Relaxed structures from a DFT study of C at the Σ11 (332)[1-10] symmetric tilt grain boundary in bcc Mo

They can include metastable forms and reference structures, such as a clean host or a free molecule. Learned potentials proposed many of the starting structures, and made any amorphous part.

A slab (CMo152), relaxed in r2SCAN with the first 24 atoms held:
153
Lattice="8.9117 5.225 0 -8.9117 5.225 0 0 0 37.54" pbc="T T F"
Mo -0.002 0.821 16.909
Mo -4.458 6.046 16.909
Mo -0.002 6.046 16.909
Mo 4.454 6.046 16.909
Mo -2.23 2.281 17.808
Mo 2.226 2.281 17.808
Mo -2.23 7.506 17.808
Mo 2.226 7.506 17.808
Mo -4.458 3.699 18.123
Mo -0.002 3.699 18.123
Mo 4.454 3.699 18.123
Mo -0.002 8.924 18.123
Mo -0.002 1.111 19.419
Mo -4.458 6.336 19.419
Mo -0.002 6.336 19.419
Mo 4.454 6.336 19.419
Mo -6.686 4.928 19.713
Mo -2.23 4.928 19.713
Mo 2.226 4.928 19.713
Mo 6.682 4.928 19.713
Mo -4.458 3.476 20.641
Mo -0.002 3.476 20.641
Mo 4.454 3.476 20.641
Mo -0.002 8.701 20.641
Mo -4.458 4.199 6.487
Mo -0.002 4.199 6.487
Mo 4.454 4.199 6.487
Mo -0.002 9.424 6.487
Mo -6.687 5.54 7.046
Mo -2.231 5.54 7.046
Mo 2.225 5.54 7.046
Mo 6.681 5.54 7.046
Mo -0.002 1.807 7.62
Mo -4.458 7.032 7.62
Mo -0.002 7.032 7.62
Mo 4.454 7.032 7.62
Mo -2.228 3.154 8.18
Mo 2.228 3.154 8.18
Mo -2.228 8.379 8.18
Mo 2.228 8.379 8.18
Mo -4.457 4.621 8.91
Mo -0.001 4.621 8.91
Mo 4.455 4.621 8.91
Mo -0.001 9.846 8.91
Mo -6.685 6.01 9.569
Mo -2.229 6.01 9.569
Mo 2.226 6.01 9.569
Mo 6.682 6.01 9.569
Mo 0 2.244 10.252
Mo -4.456 7.469 10.252
Mo 0 7.468 10.252
Mo 4.455 7.469 10.252
Mo -2.231 3.654 10.927
Mo 2.225 3.654 10.927
Mo -2.231 8.879 10.927
Mo 2.225 8.879 10.927
Mo -4.457 5.084 11.63
Mo -0.001 5.084 11.63
Mo 4.455 5.084 11.63
Mo -0.001 10.309 11.63
Mo -6.686 6.515 12.287
Mo -2.231 6.516 12.287
Mo 2.225 6.516 12.287
Mo 6.681 6.515 12.287
Mo -4.459 2.72 12.956
Mo -0.003 2.72 12.956
Mo 4.453 2.72 12.956
Mo -0.003 7.944 12.956
Mo -6.686 4.138 13.64
Mo -2.23 4.139 13.64
Mo 2.226 4.139 13.64
Mo 6.682 4.138 13.64
Mo -0.003 0.335 14.276
Mo -4.459 5.56 14.276
Mo -0.003 5.561 14.276
Mo 4.453 5.56 14.276
Mo -2.23 1.765 14.979
Mo 2.225 1.765 14.979
Mo -2.231 6.99 14.979
Mo 2.225 6.991 14.979
Mo -4.459 3.173 15.62
Mo -0.003 3.174 15.619
Mo 4.453 3.173 15.62
Mo -0.003 8.398 15.62
Mo -6.687 4.621 16.311
Mo -2.231 4.621 16.31
Mo 2.225 4.621 16.31
Mo 6.681 4.621 16.311
Mo -2.23 2.045 21.227
Mo 2.226 2.046 21.226
Mo -2.233 7.269 21.229
Mo 2.226 7.269 21.224
Mo -0.003 0.598 21.919
Mo -4.457 5.823 21.921
Mo -0.003 5.821 21.921
Mo 4.451 5.824 21.922
Mo -6.685 4.414 22.559
Mo -2.23 4.415 22.561
Mo 2.225 4.416 22.562
Mo 6.682 4.414 22.559
Mo -4.459 2.985 23.264
Mo -0.002 2.983 23.265
Mo 4.454 2.987 23.266
Mo -0.003 8.208 23.261
Mo -2.228 1.56 23.896
Mo 2.225 1.563 23.896
Mo -2.221 6.793 23.904
Mo 2.219 6.791 23.907
Mo -0.005 0.134 24.587
Mo -4.455 5.373 24.582
Mo -0.005 5.37 24.591
Mo 4.455 5.368 24.584
Mo -6.692 3.941 25.251
Mo -2.229 3.938 25.251
Mo 2.227 3.946 25.252
Mo 6.69 3.935 25.262
Mo -0.003 2.504 25.911
Mo -4.457 7.741 25.91
Mo 0.001 7.732 25.942
Mo 4.458 7.729 25.899
Mo -6.689 6.313 26.599
Mo -2.221 6.31 26.626
Mo 2.22 6.308 26.602
Mo 6.684 6.293 26.616
Mo -4.477 4.894 27.26
Mo 0 4.896 27.283
Mo 4.48 4.892 27.29
Mo -0.001 10.103 27.309
Mo 2.24 8.677 27.941
Mo -2.232 3.419 27.958
Mo 2.207 3.441 27.961
Mo -2.216 8.647 28.003
Mo -0.006 2.036 28.621
Mo -4.477 7.303 28.628
Mo 4.452 7.277 28.616
Mo 0.046 7.281 28.734
Mo -6.701 5.843 29.342
Mo -2.325 5.771 29.293
Mo 2.278 5.79 29.299
Mo 6.689 5.8 29.386
Mo -4.475 4.475 29.905
Mo 4.485 4.471 29.946
Mo 0.026 9.707 29.941
Mo -0.074 4.469 29.958
Mo -2.258 2.939 30.488
Mo 2.201 3.032 30.508
Mo -2.172 8.102 30.522
Mo 2.293 8.33 30.522
C -0.865 6.44 30.642
Mo -4.551 6.877 31.041
Mo 0.016 1.663 31.056
Mo 4.445 6.873 31.057
Mo 0.956 6.464 31.376

A slab (CMo151), relaxed in r2SCAN with the first 24 atoms held:
152
Lattice="8.9117 5.225 0 -8.9117 5.225 0 0 0 37.54" pbc="T T F"
Mo -0.002 0.821 16.909
Mo -4.458 6.046 16.909
Mo -0.002 6.046 16.909
Mo 4.454 6.046 16.909
Mo -2.23 2.281 17.808
Mo 2.226 2.281 17.808
Mo -2.23 7.506 17.808
Mo 2.226 7.506 17.808
Mo -4.458 3.699 18.123
Mo -0.002 3.699 18.123
Mo 4.454 3.699 18.123
Mo -0.002 8.924 18.123
Mo -0.002 1.111 19.419
Mo -4.458 6.336 19.419
Mo -0.002 6.336 19.419
Mo 4.454 6.336 19.419
Mo -6.686 4.928 19.713
Mo -2.23 4.928 19.713
Mo 2.226 4.928 19.713
Mo 6.682 4.928 19.713
Mo -4.458 3.476 20.641
Mo -0.002 3.476 20.641
Mo 4.454 3.476 20.641
Mo -0.002 8.701 20.641
Mo -4.458 4.199 6.486
Mo -0.002 4.199 6.486
Mo 4.454 4.199 6.486
Mo -0.002 9.423 6.486
Mo -6.687 5.54 7.046
Mo -2.231 5.54 7.046
Mo 2.225 5.54 7.046
Mo 6.681 5.54 7.046
Mo -0.002 1.807 7.62
Mo -4.458 7.032 7.62
Mo -0.002 7.032 7.62
Mo 4.454 7.032 7.62
Mo -2.228 3.154 8.18
Mo 2.228 3.154 8.18
Mo -2.228 8.379 8.18
Mo 2.228 8.379 8.18
Mo -4.457 4.621 8.91
Mo -0.001 4.621 8.909
Mo 4.455 4.621 8.909
Mo -0.001 9.846 8.909
Mo -6.685 6.01 9.569
Mo -2.229 6.01 9.569
Mo 2.226 6.01 9.569
Mo 6.682 6.01 9.569
Mo 0 2.243 10.251
Mo -4.456 7.468 10.251
Mo 0 7.468 10.251
Mo 4.456 7.468 10.251
Mo -2.231 3.654 10.927
Mo 2.225 3.654 10.927
Mo -2.23 8.879 10.927
Mo 2.225 8.879 10.927
Mo -4.457 5.083 11.63
Mo -0.001 5.083 11.63
Mo 4.455 5.084 11.63
Mo -0.001 10.309 11.63
Mo -6.686 6.515 12.287
Mo -2.23 6.515 12.287
Mo 2.225 6.515 12.287
Mo 6.681 6.516 12.287
Mo -4.459 2.719 12.956
Mo -0.003 2.719 12.956
Mo 4.453 2.719 12.955
Mo -0.003 7.944 12.956
Mo -6.686 4.138 13.64
Mo -2.23 4.139 13.64
Mo 2.226 4.138 13.64
Mo 6.682 4.138 13.64
Mo -0.003 0.335 14.276
Mo -4.459 5.56 14.276
Mo -0.003 5.56 14.276
Mo 4.453 5.56 14.276
Mo -2.23 1.765 14.979
Mo 2.225 1.766 14.979
Mo -2.231 6.99 14.979
Mo 2.226 6.99 14.979
Mo -4.459 3.174 15.62
Mo -0.003 3.173 15.619
Mo 4.453 3.174 15.62
Mo -0.003 8.398 15.62
Mo -6.687 4.621 16.31
Mo -2.231 4.621 16.31
Mo 2.225 4.621 16.311
Mo 6.681 4.621 16.31
Mo -2.229 2.046 21.23
Mo 2.222 2.043 21.229
Mo -2.229 7.269 21.225
Mo 2.225 7.271 21.226
Mo -0.002 0.599 21.92
Mo -4.458 5.822 21.92
Mo -0.003 5.823 21.921
Mo 4.453 5.825 21.919
Mo -6.684 4.415 22.562
Mo -2.231 4.417 22.561
Mo 2.226 4.415 22.558
Mo 6.682 4.415 22.559
Mo -4.458 2.985 23.266
Mo -0.001 2.988 23.269
Mo 4.449 2.984 23.256
Mo -0.001 8.209 23.263
Mo -2.23 1.567 23.896
Mo 2.233 1.566 23.903
Mo -2.234 6.792 23.903
Mo 2.229 6.786 23.897
Mo -0.002 0.145 24.58
Mo -4.457 5.372 24.589
Mo -0.002 5.368 24.585
Mo 4.455 5.361 24.584
Mo 6.675 3.937 25.244
Mo -6.681 3.937 25.252
Mo -2.233 3.946 25.253
Mo 2.233 3.938 25.261
Mo -0.005 2.512 25.913
Mo -4.45 7.731 25.933
Mo 0.005 7.731 25.903
Mo 4.457 7.736 25.914
Mo -6.681 6.31 26.608
Mo -2.229 6.303 26.612
Mo 2.231 6.292 26.611
Mo 6.681 6.315 26.605
Mo -4.46 4.896 27.307
Mo 0.013 4.888 27.293
Mo 4.464 4.887 27.294
Mo -0.023 10.107 27.267
Mo 2.24 3.417 27.987
Mo -2.25 3.457 27.986
Mo 2.226 8.643 27.967
Mo -2.204 8.674 27.963
Mo -0.006 2.062 28.634
Mo 0.011 7.249 28.612
Mo 4.458 7.279 28.624
Mo -4.418 7.277 28.683
Mo -6.802 5.76 29.25
Mo -2.199 5.841 29.317
Mo 6.691 5.84 29.346
Mo 2.241 5.772 29.369
Mo 0.017 4.455 29.925
Mo 4.49 4.483 29.877
Mo -0.063 9.658 29.928
Mo -4.509 4.602 30.003
Mo -2.186 8.233 30.449
Mo 2.36 2.789 30.544
Mo -2.25 3.003 30.483
C -5.206 6.476 30.508
Mo 2.214 8.165 30.459
Mo -0.031 1.646 31.042
Mo 0.031 6.822 31.046
Mo 4.455 6.894 31.04

A slab (CMo151), relaxed in r2SCAN with the first 24 atoms held:
152
Lattice="8.9117 5.225 0 -8.9117 5.225 0 0 0 37.54" pbc="T T F"
Mo -0.002 0.821 16.909
Mo -4.458 6.046 16.909
Mo -0.002 6.046 16.909
Mo 4.454 6.046 16.909
Mo -2.23 2.281 17.808
Mo 2.226 2.281 17.808
Mo -2.23 7.506 17.808
Mo 2.226 7.506 17.808
Mo -4.458 3.699 18.123
Mo -0.002 3.699 18.123
Mo 4.454 3.699 18.123
Mo -0.002 8.924 18.123
Mo -0.002 1.111 19.419
Mo -4.458 6.336 19.419
Mo -0.002 6.336 19.419
Mo 4.454 6.336 19.419
Mo -6.686 4.928 19.713
Mo -2.23 4.928 19.713
Mo 2.226 4.928 19.713
Mo 6.682 4.928 19.713
Mo -4.458 3.476 20.641
Mo -0.002 3.476 20.641
Mo 4.454 3.476 20.641
Mo -0.002 8.701 20.641
Mo -4.458 4.199 6.487
Mo -0.002 4.199 6.487
Mo 4.454 4.199 6.487
Mo -0.002 9.424 6.487
Mo -6.687 5.54 7.046
Mo -2.231 5.54 7.046
Mo 2.225 5.54 7.046
Mo 6.681 5.54 7.046
Mo -0.002 1.807 7.62
Mo -4.458 7.032 7.62
Mo -0.002 7.032 7.62
Mo 4.454 7.032 7.62
Mo -2.228 3.154 8.18
Mo 2.228 3.155 8.18
Mo -2.228 8.38 8.18
Mo 2.228 8.379 8.18
Mo -4.457 4.621 8.91
Mo -0.001 4.622 8.91
Mo 4.455 4.621 8.91
Mo -0.001 9.847 8.91
Mo -6.685 6.01 9.569
Mo -2.229 6.01 9.569
Mo 2.227 6.01 9.569
Mo 6.682 6.01 9.569
Mo 0 2.244 10.252
Mo -4.456 7.469 10.252
Mo 0 7.469 10.252
Mo 4.456 7.469 10.252
Mo -2.23 3.654 10.927
Mo 2.225 3.654 10.927
Mo -2.231 8.879 10.927
Mo 2.225 8.879 10.927
Mo -4.457 5.084 11.63
Mo -0.001 5.084 11.63
Mo 4.455 5.084 11.63
Mo -0.001 10.309 11.63
Mo -6.686 6.516 12.287
Mo -2.231 6.516 12.287
Mo 2.226 6.516 12.287
Mo 6.681 6.515 12.287
Mo -4.459 2.719 12.956
Mo -0.003 2.719 12.956
Mo 4.453 2.719 12.956
Mo -0.003 7.944 12.956
Mo -6.686 4.138 13.64
Mo -2.23 4.139 13.64
Mo 2.226 4.139 13.64
Mo 6.682 4.138 13.64
Mo -0.003 0.335 14.276
Mo -4.459 5.56 14.276
Mo -0.003 5.56 14.276
Mo 4.453 5.56 14.276
Mo -2.23 1.765 14.979
Mo 2.226 1.765 14.979
Mo -2.23 6.991 14.979
Mo 2.226 6.99 14.979
Mo -4.459 3.174 15.62
Mo -0.003 3.173 15.62
Mo 4.453 3.173 15.619
Mo -0.003 8.399 15.62
Mo -6.687 4.621 16.31
Mo -2.231 4.621 16.31
Mo 2.225 4.621 16.311
Mo 6.681 4.621 16.311
Mo -2.232 2.047 21.227
Mo 2.225 2.046 21.229
Mo -2.232 7.269 21.226
Mo 2.222 7.27 21.226
Mo -0.006 0.6 21.92
Mo -4.458 5.826 21.921
Mo -0.004 5.824 21.921
Mo 4.451 5.824 21.924
Mo -6.687 4.416 22.559
Mo -2.232 4.417 22.561
Mo 2.227 4.418 22.559
Mo 6.679 4.417 22.553
Mo -4.46 2.983 23.259
Mo -0.004 2.986 23.264
Mo 4.458 2.987 23.267
Mo -0.015 8.214 23.264
Mo -2.231 1.559 23.903
Mo 2.223 1.57 23.898
Mo -2.226 6.793 23.909
Mo 2.218 6.793 23.906
Mo -0.011 0.138 24.58
Mo -4.461 5.37 24.582
Mo -0.004 5.371 24.582
Mo 4.456 5.368 24.587
Mo -6.69 3.939 25.238
Mo -2.233 3.935 25.246
Mo 2.226 3.946 25.248
Mo 6.675 3.939 25.282
Mo -0.009 2.518 25.915
Mo -4.45 7.743 25.91
Mo -0.01 7.744 25.934
Mo 4.455 7.726 25.909
Mo -6.706 6.312 26.59
Mo -2.225 6.315 26.608
Mo 2.233 6.3 26.605
Mo 6.685 6.289 26.624
Mo -4.471 4.88 27.262
Mo -0.015 4.885 27.28
Mo 4.459 4.878 27.316
Mo 0.003 10.114 27.278
Mo -2.26 3.443 27.965
Mo 2.222 3.465 27.964
Mo 2.24 8.678 27.963
Mo -2.227 8.642 28.125
Mo -0.012 2.092 28.633
Mo -4.519 7.231 28.559
Mo 0.04 7.244 28.607
Mo 4.448 7.247 28.624
Mo -6.709 5.847 29.326
Mo -2.248 5.808 29.332
Mo 2.201 5.849 29.349
Mo 6.698 5.862 29.344
Mo 4.498 4.432 29.933
Mo -4.526 4.459 29.922
Mo -0.022 4.49 29.896
Mo 0.056 9.777 29.881
C -3.049 7.938 30.077
Mo -2.27 3.015 30.488
Mo 2.213 2.982 30.468
Mo 2.244 8.236 30.464
Mo -1.136 7.635 30.724
Mo -4.506 6.824 31.026
Mo 4.47 6.859 31.038
Mo -0.002 1.686 31.069

A slab (Mo151), relaxed in r2SCAN with the first 24 atoms held:
151
Lattice="8.9117 5.225 0 -8.9117 5.225 0 0 0 37.54" pbc="T T F"
Mo -0.002 0.821 16.91
Mo -4.457 6.046 16.91
Mo -0.002 6.046 16.91
Mo 4.454 6.046 16.91
Mo -2.23 2.281 17.808
Mo 2.226 2.281 17.808
Mo -2.23 7.506 17.808
Mo 2.226 7.506 17.808
Mo -4.458 3.699 18.123
Mo -0.002 3.699 18.123
Mo 4.454 3.699 18.123
Mo -0.002 8.924 18.123
Mo -0.002 1.111 19.419
Mo -4.457 6.336 19.419
Mo -0.002 6.336 19.419
Mo 4.454 6.336 19.419
Mo -6.685 4.928 19.713
Mo -2.23 4.928 19.713
Mo 2.226 4.928 19.713
Mo 6.682 4.928 19.713
Mo -4.458 3.476 20.641
Mo -0.002 3.476 20.641
Mo 4.454 3.476 20.641
Mo -0.002 8.701 20.641
Mo -4.458 4.2 6.487
Mo -0.002 4.2 6.487
Mo 4.454 4.2 6.487
Mo -0.002 9.425 6.487
Mo -6.686 5.541 7.047
Mo -2.23 5.542 7.046
Mo 2.226 5.542 7.047
Mo 6.681 5.542 7.047
Mo -0.002 1.808 7.62
Mo -4.457 7.033 7.62
Mo -0.002 7.033 7.62
Mo 4.454 7.033 7.62
Mo -2.228 3.156 8.18
Mo 2.228 3.155 8.18
Mo -2.228 8.38 8.18
Mo 2.228 8.38 8.18
Mo -4.456 4.622 8.91
Mo -0.001 4.622 8.91
Mo 4.455 4.622 8.91
Mo -0.001 9.848 8.91
Mo -6.685 6.011 9.57
Mo -2.229 6.011 9.57
Mo 2.227 6.011 9.57
Mo 6.683 6.011 9.57
Mo 0 2.245 10.252
Mo -4.456 7.47 10.252
Mo 0 7.47 10.252
Mo 4.456 7.47 10.252
Mo -2.23 3.655 10.927
Mo 2.226 3.655 10.927
Mo -2.23 8.88 10.927
Mo 2.226 8.88 10.927
Mo -4.457 5.085 11.63
Mo -0.001 5.085 11.63
Mo 4.455 5.085 11.63
Mo -0.001 10.31 11.63
Mo -6.686 6.516 12.287
Mo -2.23 6.516 12.287
Mo 2.226 6.516 12.287
Mo 6.682 6.516 12.287
Mo -4.458 2.72 12.956
Mo -0.002 2.72 12.956
Mo 4.453 2.72 12.956
Mo -0.002 7.945 12.956
Mo -6.686 4.139 13.641
Mo -2.229 4.139 13.641
Mo 2.226 4.139 13.64
Mo 6.682 4.139 13.641
Mo -0.003 0.336 14.276
Mo -4.458 5.561 14.276
Mo -0.003 5.561 14.276
Mo 4.453 5.561 14.276
Mo -2.23 1.766 14.979
Mo 2.226 1.766 14.98
Mo -2.23 6.991 14.98
Mo 2.226 6.991 14.979
Mo -4.459 3.174 15.62
Mo -0.003 3.174 15.62
Mo 4.453 3.174 15.62
Mo -0.003 8.399 15.62
Mo -6.686 4.621 16.311
Mo -2.23 4.621 16.311
Mo 2.225 4.622 16.311
Mo 6.681 4.622 16.311
Mo -2.23 2.047 21.227
Mo 2.225 2.046 21.227
Mo -2.23 7.27 21.227
Mo 2.225 7.27 21.226
Mo -0.003 0.601 21.921
Mo -4.455 5.826 21.923
Mo -0.003 5.823 21.921
Mo 4.452 5.826 21.923
Mo -6.683 4.417 22.56
Mo -2.23 4.417 22.559
Mo 2.227 4.418 22.559
Mo 6.681 4.417 22.56
Mo -4.458 2.988 23.261
Mo -0.001 2.986 23.266
Mo 4.454 2.987 23.261
Mo -0.001 8.215 23.255
Mo -2.227 1.567 23.897
Mo 2.225 1.566 23.895
Mo -2.218 6.795 23.905
Mo 2.218 6.794 23.904
Mo -0.001 0.133 24.58
Mo -4.453 5.374 24.584
Mo -0.002 5.374 24.584
Mo 4.453 5.374 24.585
Mo -6.686 3.942 25.249
Mo -2.23 3.942 25.248
Mo 2.23 3.943 25.249
Mo 6.684 3.942 25.247
Mo 0.002 2.512 25.911
Mo -4.455 7.734 25.902
Mo 0.002 7.734 25.947
Mo 4.457 7.735 25.901
Mo -6.688 6.31 26.606
Mo -2.215 6.309 26.623
Mo 2.217 6.31 26.623
Mo 6.69 6.31 26.609
Mo -4.458 4.893 27.283
Mo 0.002 4.894 27.284
Mo 4.464 4.894 27.283
Mo 0.002 10.102 27.294
Mo -2.237 3.443 27.962
Mo 2.242 3.445 27.965
Mo -2.235 8.664 27.975
Mo 2.241 8.665 27.975
Mo 0.004 2.064 28.631
Mo -4.453 7.265 28.615
Mo 4.457 7.264 28.616
Mo 0.004 7.248 28.736
Mo -6.689 5.823 29.344
Mo -2.182 5.842 29.324
Mo 2.188 5.84 29.325
Mo 6.695 5.822 29.347
Mo 0.001 4.442 29.866
Mo -4.473 4.464 29.905
Mo 4.478 4.464 29.905
Mo 0.004 9.677 29.874
Mo -2.237 2.976 30.476
Mo 2.242 2.976 30.477
Mo -2.267 8.23 30.457
Mo 2.27 8.231 30.457
Mo 0.002 1.606 31.038
Mo -4.475 6.842 31.029
Mo 4.476 6.842 31.029

A slab (Mo151), relaxed in r2SCAN with the first 24 atoms held:
151
Lattice="8.9117 5.225 0 -8.9117 5.225 0 0 0 37.54" pbc="T T F"
Mo -0.002 0.821 16.909
Mo -4.458 6.046 16.909
Mo -0.002 6.046 16.909
Mo 4.454 6.046 16.909
Mo -2.23 2.281 17.808
Mo 2.226 2.281 17.808
Mo -2.23 7.506 17.808
Mo 2.226 7.506 17.808
Mo -4.458 3.699 18.123
Mo -0.002 3.699 18.123
Mo 4.454 3.699 18.123
Mo -0.002 8.924 18.123
Mo -0.002 1.111 19.419
Mo -4.458 6.336 19.419
Mo -0.002 6.336 19.419
Mo 4.454 6.336 19.419
Mo -6.686 4.928 19.713
Mo -2.23 4.928 19.713
Mo 2.226 4.928 19.713
Mo 6.682 4.928 19.713
Mo -4.458 3.476 20.641
Mo -0.002 3.476 20.641
Mo 4.454 3.476 20.641
Mo -0.002 8.701 20.641
Mo -4.454 4.208 6.487
Mo 0.002 4.208 6.487
Mo 4.458 4.208 6.487
Mo 0.002 9.433 6.487
Mo -6.683 5.549 7.046
Mo -2.227 5.549 7.046
Mo 2.229 5.55 7.046
Mo 6.685 5.55 7.046
Mo 0.002 1.816 7.62
Mo -4.454 7.041 7.62
Mo 0.002 7.041 7.62
Mo 4.458 7.041 7.62
Mo -2.224 3.163 8.18
Mo 2.232 3.163 8.18
Mo -2.224 8.388 8.18
Mo 2.232 8.388 8.18
Mo -4.453 4.63 8.91
Mo 0.003 4.63 8.91
Mo 4.459 4.63 8.91
Mo 0.003 9.855 8.91
Mo -6.682 6.018 9.569
Mo -2.226 6.018 9.569
Mo 2.23 6.018 9.569
Mo 6.686 6.018 9.569
Mo 0.003 2.251 10.252
Mo -4.453 7.476 10.251
Mo 0.003 7.476 10.251
Mo 4.459 7.476 10.251
Mo -2.228 3.661 10.927
Mo 2.228 3.661 10.927
Mo -2.228 8.886 10.927
Mo 2.228 8.886 10.927
Mo -4.454 5.09 11.63
Mo 0.002 5.09 11.63
Mo 4.458 5.09 11.63
Mo 0.002 10.315 11.63
Mo -6.684 6.522 12.287
Mo -2.228 6.521 12.287
Mo 2.228 6.521 12.287
Mo 6.684 6.521 12.287
Mo -4.456 2.725 12.956
Mo -0.001 2.725 12.956
Mo 4.455 2.725 12.956
Mo -0.001 7.95 12.956
Mo -6.684 4.143 13.64
Mo -2.228 4.143 13.64
Mo 2.228 4.143 13.64
Mo 6.684 4.143 13.64
Mo -0.001 0.339 14.276
Mo -4.457 5.564 14.276
Mo -0.001 5.564 14.275
Mo 4.455 5.564 14.276
Mo -2.229 1.769 14.979
Mo 2.226 1.769 14.979
Mo -2.229 6.994 14.979
Mo 2.227 6.994 14.979
Mo -4.458 3.176 15.62
Mo -0.002 3.176 15.62
Mo 4.454 3.176 15.62
Mo -0.002 8.401 15.62
Mo -6.686 4.623 16.31
Mo -2.23 4.623 16.31
Mo 2.226 4.623 16.31
Mo 6.681 4.623 16.31
Mo -2.231 2.045 21.228
Mo 2.225 2.044 21.227
Mo -2.23 7.268 21.228
Mo 2.225 7.268 21.226
Mo -0.004 0.599 21.921
Mo -4.457 5.824 21.923
Mo -0.004 5.821 21.921
Mo 4.45 5.824 21.923
Mo -6.684 4.414 22.561
Mo -2.231 4.415 22.56
Mo 2.226 4.415 22.56
Mo 6.679 4.414 22.56
Mo -4.46 2.984 23.261
Mo -0.002 2.983 23.267
Mo 4.452 2.983 23.261
Mo -0.003 8.211 23.256
Mo -2.229 1.563 23.897
Mo 2.223 1.562 23.896
Mo -2.22 6.791 23.905
Mo 2.216 6.79 23.905
Mo -0.003 0.128 24.581
Mo -4.455 5.369 24.585
Mo -0.004 5.369 24.585
Mo 4.451 5.369 24.586
Mo -6.688 3.936 25.249
Mo -2.232 3.937 25.249
Mo 2.227 3.937 25.25
Mo 6.682 3.936 25.248
Mo 0 2.506 25.913
Mo -4.458 7.727 25.903
Mo -0.001 7.727 25.948
Mo 4.454 7.729 25.902
Mo -6.691 6.303 26.607
Mo -2.217 6.302 26.624
Mo 2.214 6.303 26.625
Mo 6.688 6.303 26.61
Mo -4.461 4.886 27.285
Mo -0.001 4.887 27.285
Mo 4.461 4.887 27.284
Mo -0.001 10.094 27.295
Mo -2.24 3.435 27.964
Mo 2.239 3.437 27.966
Mo -2.238 8.656 27.976
Mo 2.238 8.657 27.976
Mo 0.001 2.056 28.633
Mo -4.457 7.256 28.617
Mo 4.455 7.256 28.617
Mo 0.001 7.239 28.738
Mo -6.692 5.814 29.345
Mo -2.184 5.834 29.326
Mo 2.184 5.831 29.326
Mo 6.692 5.813 29.349
Mo -0.002 4.433 29.869
Mo -4.477 4.455 29.907
Mo 4.475 4.455 29.907
Mo 0.001 9.669 29.875
Mo -2.241 2.966 30.477
Mo 2.239 2.966 30.479
Mo -2.27 8.22 30.458
Mo 2.266 8.223 30.458
Mo -0.001 1.595 31.04
Mo -4.48 6.831 31.031
Mo 4.473 6.832 31.03
